Relaxed structures: Tl2ZrBr6

In Tl2ZrBr6, one Tl atom in 8 was replaced by Cd, In or Pb. All runs used one cell of 36 atoms, in which the atoms and the lattice relaxed.

Cd substituting for Tl in Tl2ZrBr6 (R-3), 1 in 8, spin-polarized, relaxed in r2SCAN+rVV10:
{"group": "R3", "cell": {"a": 14.894, "c": 17.885}, "sites": [["Br", "9b", 0.0068, 0.7795, 0.7367], ["Br", "9b", 0.0148, 0.7336, 0.2363], ["Br", "9b", 0.0385, 0.8668, 0.4197], ["Br", "9b", 0.0626, 0.379, 0.4282], ["Br", "9b", 0.0741, 0.1666, 0.9119], ["Br", "9b", 0.1344, 0.4603, 0.9307], ["Br", "9b", 0.1676, 0.0908, 0.0788], ["Br", "9b", 0.1764, 0.0413, 0.5832], ["Cd", "3a", 0, 0, 0.3167], ["Tl", "3a", 0, 0, 0.73], ["Tl", "9b", 0.0233, 0.5087, 0.7458], ["Tl", "9b", 0.1672, 0.8141, 0.5822], ["Zr", "3a", 0, 0, 0.9968], ["Zr", "9b", 0.0027, 0.5005, 0.9986]]}

Cd substituting for Tl in Tl2ZrBr6 (R-3), 1 in 8, spin-polarized, relaxed in rVV10:
{"group": "R3", "cell": {"a": 15.02, "c": 17.912}, "sites": [["Br", "9b", 0.0077, 0.7814, 0.7374], ["Br", "9b", 0.0133, 0.7326, 0.2364], ["Br", "9b", 0.0392, 0.8657, 0.4224], ["Br", "9b", 0.0612, 0.3794, 0.428], ["Br", "9b", 0.0733, 0.1672, 0.9112], ["Br", "9b", 0.1363, 0.4623, 0.9298], ["Br", "9b", 0.168, 0.0917, 0.08], ["Br", "9b", 0.1765, 0.0413, 0.5818], ["Cd", "3a", 0, 0, 0.3154], ["Tl", "3a", 0, 0, 0.7272], ["Tl", "9b", 0.022, 0.5082, 0.7439], ["Tl", "9b", 0.1677, 0.8152, 0.5834], ["Zr", "3a", 0, 0, 0.9971], ["Zr", "9b", 0.0024, 0.5009, 0.9989]]}

In substituting for Tl in Tl2ZrBr6 (R-3), 1 in 8, relaxed in r2SCAN+rVV10:
{"group": "R3", "cell": {"a": 14.867, "c": 17.958}, "sites": [["Br", "9b", 0.0096, 0.7787, 0.7367], ["Br", "9b", 0.0173, 0.7369, 0.2354], ["Br", "9b", 0.0424, 0.8722, 0.4144], ["Br", "9b", 0.0703, 0.3865, 0.4306], ["Br", "9b", 0.0794, 0.1666, 0.9153], ["Br", "9b", 0.1127, 0.4364, 0.9294], ["Br", "9b", 0.1674, 0.0877, 0.0824], ["Br", "9b", 0.1695, 0.042, 0.5846], ["In", "3a", 0, 0, 0.2822], ["Tl", "3a", 0, 0, 0.7347], ["Tl", "9b", 0.0187, 0.503, 0.7485], ["Tl", "9b", 0.169, 0.8177, 0.5848], ["Zr", "3a", 0, 0, 0.9998], ["Zr", "9b", 0.1666, 0.3344, 0.3323]]}

In substituting for Tl in Tl2ZrBr6 (R-3), 1 in 8, relaxed in rVV10:
{"group": "R3", "cell": {"a": 15.086, "c": 17.731}, "sites": [["Br", "9b", 0.0022, 0.2206, 0.2488], ["Br", "9b", 0.0039, 0.7231, 0.2468], ["Br", "9b", 0.0543, 0.8845, 0.4186], ["Br", "9b", 0.0548, 0.164, 0.9141], ["Br", "9b", 0.0559, 0.3852, 0.4195], ["Br", "9b", 0.1132, 0.6688, 0.4175], ["Br", "9b", 0.1645, 0.1092, 0.0847], ["Br", "9b", 0.1697, 0.0543, 0.5812], ["In", "3a", 0, 0, 0.2699], ["Tl", "3a", 0, 0, 0.7392], ["Tl", "9b", 0.0024, 0.5017, 0.7387], ["Tl", "9b", 0.1675, 0.8321, 0.594], ["Zr", "3a", 0, 0, 0.0001], ["Zr", "9b", 0.1666, 0.3336, 0.3329]]}

Pb substituting for Tl in Tl2ZrBr6 (R-3), 1 in 8, spin-polarized, relaxed in r2SCAN+rVV10:
{"group": "R3", "cell": {"a": 14.852, "c": 17.998}, "sites": [["Br", "9b", 0.0068, 0.776, 0.7373], ["Br", "9b", 0.0175, 0.7371, 0.2345], ["Br", "9b", 0.036, 0.8709, 0.4148], ["Br", "9b", 0.0649, 0.3785, 0.4307], ["Br", "9b", 0.0776, 0.1675, 0.9122], ["Br", "9b", 0.1288, 0.4499, 0.9309], ["Br", "9b", 0.168, 0.0879, 0.0802], ["Br", "9b", 0.1722, 0.0384, 0.5841], ["Pb", "3a", 0, 0, 0.3058], ["Tl", "3a", 0, 0, 0.7413], ["Tl", "9b", 0.0268, 0.5094, 0.7456], ["Tl", "9b", 0.1684, 0.811, 0.5845], ["Zr", "3a", 0, 0, 0.9971], ["Zr", "9b", 0.166, 0.3353, 0.3306]]}

Pb substituting for Tl in Tl2ZrBr6 (R-3), 1 in 8, spin-polarized, relaxed in rVV10:
{"group": "R3", "cell": {"a": 14.965, "c": 18.061}, "sites": [["Br", "9b", 0.0084, 0.7778, 0.7375], ["Br", "9b", 0.0165, 0.7361, 0.2341], ["Br", "9b", 0.0365, 0.8701, 0.4166], ["Br", "9b", 0.0645, 0.3795, 0.4307], ["Br", "9b", 0.0778, 0.1684, 0.9118], ["Br", "9b", 0.1292, 0.4505, 0.9299], ["Br", "9b", 0.1685, 0.0883, 0.0815], ["Br", "9b", 0.171, 0.0382, 0.5831], ["Pb", "3a", 0, 0, 0.305], ["Tl", "3a", 0, 0, 0.7387], ["Tl", "9b", 0.0256, 0.5088, 0.7449], ["Tl", "9b", 0.1691, 0.8128, 0.5856], ["Zr", "3a", 0, 0, 0.9974], ["Zr", "9b", 0.1669, 0.336, 0.3306]]}
